Relaxed structures: Sc(0001) on Sc2O3(110) (bixbyite structure)

The metal film is strained to fit the substrate, and the learned potential PET-MAD placed it. DFT then relaxed the substrate's upper half and the film's two nearest planes, with the rest of the film rigid.

The strained film alone (60 Sc atoms), relaxed in r2SCAN+rVV10:
60
Lattice="8.4983 0 0 2.8328 16.0246 0 0 0 33.6951" pbc="T T F"
Sc 8.417 1.781 20.323
Sc 2.94 2.835 20.333
Sc 5.962 3.914 20.348
Sc 8.977 4.986 20.34
Sc 3.495 6.058 20.346
Sc 6.528 7.111 20.347
Sc 4.075 9.247 20.329
Sc 10.132 11.409 20.311
Sc 7.677 13.564 20.301
Sc 5.206 15.674 20.3
Sc 5.398 0.716 20.382
Sc 9.545 8.205 20.366
Sc 7.095 10.335 20.354
Sc 4.638 12.466 20.407
Sc 10.683 14.602 20.421
Sc 0.536 0.039 22.936
Sc 3.554 1.112 22.94
Sc 6.587 2.174 22.939
Sc 1.108 3.245 22.931
Sc 4.129 4.311 22.945
Sc 7.146 5.376 22.939
Sc 1.666 6.448 22.935
Sc 4.688 7.508 22.938
Sc 7.71 8.587 22.942
Sc 2.238 9.656 22.927
Sc 5.256 10.719 22.942
Sc 8.279 11.799 22.91
Sc 5.823 13.935 22.926
Sc 2.798 12.854 22.959
Sc 8.838 14.996 22.952
Sc 5.39 0.722 25.615
Sc 8.412 1.79 25.615
Sc 2.935 2.859 25.615
Sc 5.957 3.927 25.615
Sc 8.979 4.995 25.615
Sc 3.502 6.064 25.615
Sc 6.523 7.132 25.615
Sc 9.545 8.2 25.615
Sc 4.068 9.268 25.615
Sc 7.09 10.337 25.615
Sc 10.112 11.405 25.615
Sc 4.635 12.473 25.615
Sc 7.657 13.542 25.615
Sc 10.678 14.61 25.615
Sc 5.201 15.678 25.615
Sc 0.543 0.01 28.207
Sc 3.565 1.078 28.207
Sc 6.586 2.146 28.207
Sc 1.11 3.215 28.207
Sc 4.131 4.283 28.207
Sc 7.153 5.351 28.207
Sc 1.676 6.42 28.207
Sc 4.698 7.488 28.207
Sc 7.719 8.556 28.207
Sc 2.243 9.624 28.207
Sc 5.264 10.693 28.207
Sc 8.286 11.761 28.207
Sc 2.809 12.829 28.207
Sc 5.831 13.898 28.207
Sc 8.853 14.966 28.207

The substrate's slab alone (96 O and 64 Sc atoms), relaxed in r2SCAN+rVV10:
160
Lattice="8.4983 0 0 2.8328 16.0246 0 0 0 33.6951" pbc="T T F"
O 5.356 1.201 5.5
O 4.779 6.732 5.508
O 2.523 9.213 5.5
O 10.444 14.744 5.508
Sc 1.056 5.086 5.617
O 8.932 7.026 5.58
Sc 6.721 13.098 5.617
O 6.099 15.039 5.58
O 2.112 3.327 5.669
O 7.778 11.339 5.669
Sc 4.031 2.662 5.794
O 7.66 4.728 5.83
Sc 6.845 6.725 5.796
Sc 9.697 10.675 5.794
O 4.827 12.741 5.83
Sc 4.013 14.737 5.796
O 0.856 0.672 5.874
O 6.522 8.684 5.874
Sc 7.277 0.722 5.96
Sc 4.444 8.734 5.96
O 4.845 3.979 7
Sc 1.595 7.855 7.01
O 10.511 11.991 7
Sc 7.261 15.867 7.01
Sc 1.361 2.012 7.245
O 2.139 5.746 7.156
Sc 7.027 10.024 7.245
O 7.804 13.758 7.156
O 7.809 2.316 7.304
Sc 4.238 5.977 7.326
O 4.976 10.328 7.304
Sc 9.903 13.989 7.326
O 3.474 1.665 7.42
O 9.14 9.677 7.42
Sc 6.873 4.112 7.621
Sc 4.04 12.124 7.621
O 6.303 6.198 7.683
O 3.655 7.965 7.674
O 3.47 14.211 7.683
O 9.321 15.977 7.674
O 0.818 0.731 8.933
Sc 4.021 3.147 8.887
O 9.319 7.304 8.915
O 6.483 8.743 8.933
Sc 9.687 11.159 8.887
O 6.487 15.316 8.915
O 1.894 3.238 8.996
O 7.559 11.25 8.996
Sc 7.296 1.279 9.107
Sc 1.614 5.287 9.134
Sc 4.463 9.291 9.107
Sc 7.28 13.3 9.134
O 8.089 4.862 9.195
O 5.256 12.874 9.195
O 6.062 3.002 9.269
O 3.776 5.174 9.267
O 3.229 11.015 9.269
O 9.441 13.187 9.267
Sc 7.292 6.878 9.362
Sc 4.459 14.89 9.362
O 6.336 0.096 10.507
O 3.503 8.108 10.507
Sc 1.61 1.864 10.559
O 3.761 2.042 10.587
Sc 7.275 9.876 10.559
O 9.427 10.054 10.587
Sc 7.076 4.009 10.836
O 6.078 5.863 10.77
Sc 1.416 8.01 10.808
Sc 4.243 12.021 10.836
O 3.245 13.876 10.77
Sc 7.081 16.023 10.808
O 8.086 2.149 10.91
O 5.253 10.161 10.91
O 1.897 5.97 11.083
Sc 4.046 6.153 11.085
O 7.563 13.982 11.083
Sc 9.712 14.165 11.085
O 7.829 7.912 11.157
O 4.996 15.925 11.157
Sc 6.876 1.147 12.319
Sc 4.043 9.16 12.319
O 1.894 2.821 12.402
O 8.089 4.99 12.41
O 7.56 10.833 12.402
O 5.256 13.002 12.41
O 6.07 3.14 12.473
O 3.237 11.152 12.473
Sc 4.039 2.721 12.59
Sc 6.878 6.715 12.57
Sc 9.705 10.733 12.59
Sc 4.045 14.728 12.57
O 4.844 0.722 12.72
O 3.76 4.774 12.662
O 4.843 7.283 12.732
O 2.011 8.734 12.72
O 9.425 12.787 12.662
O 10.509 15.296 12.732
Sc 1.614 4.873 12.848
Sc 7.28 12.886 12.848
O 7.821 1.776 14.045
O 7.697 7.995 13.977
O 4.988 9.788 14.045
O 4.864 16.008 13.977
Sc 7.284 3.85 14.052
Sc 4.451 11.862 14.052
Sc 1.414 2.002 14.259
Sc 4.239 6.008 14.293
O 2.166 6.34 14.259
Sc 7.079 10.014 14.259
Sc 9.905 14.021 14.293
O 7.831 14.352 14.259
O 6.326 5.66 14.366
O 3.494 13.672 14.366
Sc 4.029 0.152 14.513
Sc 9.694 8.164 14.513
O 3.49 2.231 14.574
O 9.155 10.243 14.574
O 0.822 4.009 14.651
O 6.487 12.021 14.651
Sc 6.846 7.106 15.805
Sc 4.013 15.118 15.805
O 6.454 3.248 15.867
O 3.641 4.715 15.919
O 4.737 7.242 15.9
O 3.621 11.261 15.867
O 9.306 12.728 15.919
O 10.403 15.254 15.9
O 0.93 1.198 16.133
Sc 7.281 1.267 16.063
Sc 1.636 5.294 16.142
O 6.595 9.21 16.133
Sc 4.449 9.279 16.063
Sc 7.302 13.306 16.142
O 5.215 0.88 16.156
O 8.916 7.011 16.218
O 2.382 8.893 16.156
O 6.083 15.023 16.218
Sc 4.385 2.84 16.459
Sc 10.05 10.852 16.459
O 9.204 4.085 17.477
Sc 4.487 5.781 17.463
O 6.58 5.99 17.46
O 6.372 12.097 17.477
Sc 10.152 13.793 17.463
O 3.748 14.003 17.46
Sc 7.033 3.984 17.646
Sc 9.903 7.987 17.61
Sc 4.2 11.997 17.646
Sc 7.07 15.999 17.61
O 3.154 1.708 17.816
Sc 1.152 2.216 17.805
O 2.604 6.429 17.837
O 8.82 9.72 17.816
Sc 6.817 10.229 17.805
O 8.27 14.441 17.837
O 7.653 1.958 17.983
O 4.82 9.97 17.983
O 5.056 3.921 18.064
O 2.224 11.934 18.064

The strained film alone (60 Sc atoms), relaxed in r2SCAN+rVV10:
60
Lattice="8.4983 0 0 2.8328 16.0246 0 0 0 33.6951" pbc="T T F"
Sc 7.327 1.004 20.177
Sc 1.85 2.072 20.177
Sc 4.872 3.14 20.177
Sc 7.894 4.209 20.177
Sc 2.417 5.277 20.177
Sc 5.439 6.345 20.177
Sc 8.46 7.414 20.177
Sc 2.983 8.482 20.177
Sc 6.005 9.55 20.177
Sc 9.027 10.618 20.177
Sc 3.55 11.687 20.177
Sc 6.572 12.755 20.177
Sc 9.593 13.823 20.177
Sc 4.117 14.892 20.177
Sc 7.138 15.96 20.177
Sc 2.478 0.323 22.759
Sc 5.5 1.391 22.759
Sc 8.521 2.46 22.759
Sc 3.044 3.528 22.759
Sc 6.066 4.596 22.759
Sc 9.088 5.665 22.759
Sc 3.611 6.733 22.759
Sc 6.633 7.801 22.759
Sc 9.654 8.87 22.759
Sc 4.178 9.938 22.759
Sc 7.199 11.006 22.759
Sc 10.221 12.075 22.759
Sc 4.744 13.143 22.759
Sc 7.766 14.211 22.759
Sc 10.787 15.28 22.759
Sc 7.328 1.034 25.413
Sc 1.851 2.103 25.413
Sc 4.873 3.171 25.413
Sc 7.895 4.239 25.413
Sc 2.418 5.308 25.413
Sc 5.439 6.376 25.413
Sc 8.461 7.444 25.413
Sc 2.984 8.512 25.413
Sc 6.006 9.581 25.413
Sc 9.028 10.649 25.413
Sc 3.551 11.717 25.413
Sc 6.573 12.786 25.413
Sc 9.594 13.854 25.413
Sc 4.117 14.922 25.413
Sc 7.139 15.991 25.413
Sc 2.481 0.322 28.005
Sc 5.502 1.39 28.005
Sc 8.524 2.459 28.005
Sc 3.047 3.527 28.005
Sc 6.069 4.595 28.005
Sc 9.091 5.664 28.005
Sc 3.614 6.732 28.005
Sc 6.635 7.8 28.005
Sc 9.657 8.869 28.005
Sc 4.18 9.937 28.005
Sc 7.202 11.005 28.005
Sc 10.224 12.073 28.005
Sc 4.747 13.142 28.005
Sc 7.769 14.21 28.005
Sc 10.79 15.278 28.005
